Relaxed surfaces of ZrGa (Pnma)

Miller indices refer to the conventional cell with roughly a = 6.8 Å, b = 4.2 Å, c = 5.5 Å. A slab's termination, or an adsorbate's site, needn't be the most stable one. Unless it was free, the lattice is the bulk crystal's, which may come from another functional.

A (210) slab (16 Ga and 16 Zr atoms), relaxed in RPBE:
32
Lattice="5.5367 0 0 0 10.7273 0 0 0 23.937" pbc="T T F"
Ga 4.751 5.031 7.378
Ga 3.554 10.395 7.378
Zr 3.414 2.408 7.881
Zr 4.891 7.771 7.881
Ga 0.691 3.067 8.193
Ga 2.077 8.431 8.193
Zr 0.699 0.185 8.342
Zr 2.07 5.548 8.342
Ga 4.799 2.151 10.246
Ga 3.506 7.515 10.246
Zr 4.827 4.991 10.279
Zr 3.478 10.355 10.279
Zr 2.096 2.877 10.828
Zr 0.672 8.241 10.828
Ga 0.826 0.323 11.13
Ga 1.942 5.686 11.13
Ga 3.594 4.683 12.807
Ga 4.711 10.047 12.807
Zr 4.864 2.128 13.109
Zr 3.441 7.492 13.109
Zr 2.059 0.015 13.658
Ga 2.031 2.855 13.691
Zr 0.71 5.378 13.658
Ga 0.738 8.218 13.691
Zr 3.467 4.821 15.595
Zr 4.838 10.185 15.595
Ga 3.459 1.938 15.744
Ga 4.846 7.302 15.744
Zr 0.646 2.598 16.056
Zr 2.123 7.962 16.056
Ga 0.786 5.338 16.559
Ga 1.983 10.702 16.559

A (210) slab with H added as an adsorbate (32 Ga, 1 H and 32 Zr atoms), relaxed in RPBE with the first 32 atoms held:
65
Lattice="-11.0734 0 0 -5.5367 -10.7273 0 0 0 23.937" pbc="T T F"
Ga -11.859 -5.696 6.128
Ga -6.322 -5.696 6.128
Ga -7.519 -0.333 6.128
Ga -1.983 -0.333 6.128
Zr -13.196 -8.32 6.631
Zr -7.66 -8.32 6.631
Zr -11.719 -2.956 6.631
Zr -6.182 -2.956 6.631
Ga -10.382 -7.66 6.943
Ga -4.846 -7.66 6.943
Ga -8.996 -2.296 6.943
Ga -3.459 -2.296 6.943
Zr -15.911 -10.543 7.092
Zr -10.375 -10.543 7.092
Zr -9.004 -5.179 7.092
Zr -3.467 -5.179 7.092
Ga -11.811 -8.576 8.996
Ga -6.275 -8.576 8.996
Zr -11.783 -5.736 9.029
Zr -6.247 -5.736 9.029
Ga -7.567 -3.213 8.996
Ga -2.031 -3.213 8.996
Zr -7.595 -0.372 9.029
Zr -2.059 -0.372 9.029
Zr -14.514 -7.85 9.578
Zr -8.977 -7.85 9.578
Zr -10.401 -2.486 9.578
Zr -4.864 -2.486 9.578
Ga -15.784 -10.405 9.88
Ga -10.247 -10.405 9.88
Ga -9.131 -5.041 9.88
Ga -3.594 -5.041 9.88
Ga -13.021 -6.046 11.55
Ga -7.489 -6.036 11.561
Ga -6.36 -0.678 11.556
Ga -0.827 -0.673 11.559
Zr -7.636 -3.226 11.85
Zr -11.744 -8.598 11.864
Zr -6.204 -8.587 11.866
Zr -2.102 -3.235 11.867
Zr -14.553 -10.72 12.413
Ga -14.567 -7.882 12.439
Ga -9.037 -7.87 12.443
Zr -10.378 -5.353 12.404
Zr -4.837 -5.368 12.389
Ga -10.345 -2.511 12.442
Ga -4.82 -2.522 12.449
Zr -3.485 -0.005 12.424
Zr -13.094 -5.933 14.334
Zr -6.228 -0.535 14.344
Zr -7.551 -5.94 14.363
Zr -0.699 -0.538 14.352
Ga -13.163 -8.786 14.504
Ga -7.62 -8.797 14.476
Ga -11.76 -3.42 14.505
Ga -6.223 -3.426 14.499
Zr -10.44 -8.113 14.799
Zr -4.908 -8.044 14.802
Zr -8.943 -2.737 14.797
Zr -3.393 -2.672 14.799
Ga -9.101 -10.701 15.341
Ga -10.235 -5.373 15.29
Ga -4.577 -5.274 15.293
Ga -9.107 -0.001 15.307
H -5.997 -6.514 15.727

A (210) slab with H added as an adsorbate (32 Ga, 1 H and 32 Zr atoms), relaxed in RPBE with the first 32 atoms held:
65
Lattice="-11.0734 0 0 -5.5367 -10.7273 0 0 0 23.937" pbc="T T F"
Ga -11.859 -5.696 6.128
Ga -6.322 -5.696 6.128
Ga -7.519 -0.333 6.128
Ga -1.983 -0.333 6.128
Zr -13.196 -8.32 6.631
Zr -7.66 -8.32 6.631
Zr -11.719 -2.956 6.631
Zr -6.182 -2.956 6.631
Ga -10.382 -7.66 6.943
Ga -4.846 -7.66 6.943
Ga -8.996 -2.296 6.943
Ga -3.459 -2.296 6.943
Zr -15.911 -10.543 7.092
Zr -10.375 -10.543 7.092
Zr -9.004 -5.179 7.092
Zr -3.467 -5.179 7.092
Ga -11.811 -8.576 8.996
Ga -6.275 -8.576 8.996
Zr -11.783 -5.736 9.029
Zr -6.247 -5.736 9.029
Ga -7.567 -3.213 8.996
Ga -2.031 -3.213 8.996
Zr -7.595 -0.372 9.029
Zr -2.059 -0.372 9.029
Zr -14.514 -7.85 9.578
Zr -8.977 -7.85 9.578
Zr -10.401 -2.486 9.578
Zr -4.864 -2.486 9.578
Ga -15.784 -10.405 9.88
Ga -10.247 -10.405 9.88
Ga -9.131 -5.041 9.88
Ga -3.594 -5.041 9.88
Ga -7.486 -6.049 11.548
Ga -13.018 -6.04 11.562
Ga -6.363 -0.678 11.565
Ga -0.825 -0.676 11.576
Zr -2.098 -3.23 11.85
Zr -11.753 -8.597 11.858
Zr -6.205 -8.596 11.861
Zr -7.629 -3.239 11.862
Zr -14.565 -10.694 12.4
Zr -9.014 -10.71 12.419
Ga -9.051 -7.869 12.435
Zr -10.365 -5.343 12.404
Zr -4.837 -5.345 12.383
Ga -10.332 -2.504 12.44
Ga -4.799 -2.51 12.44
Ga -14.576 -7.863 12.453
Zr -7.598 -5.906 14.33
Zr -13.128 -5.918 14.357
Zr -6.154 -0.541 14.356
Zr -0.618 -0.506 14.388
Ga -13.156 -8.801 14.506
Ga -7.63 -8.78 14.476
Ga -11.77 -3.422 14.482
Ga -6.223 -3.426 14.505
Zr -4.918 -8.179 14.81
Zr -10.431 -8.14 14.8
Zr -8.976 -2.852 14.815
Zr -3.416 -2.763 14.805
Ga -10.295 -5.409 15.307
Ga -4.726 -5.393 15.27
Ga -8.933 -0.154 15.281
Ga -3.535 -0.021 15.326
H -5.278 -9.956 15.738
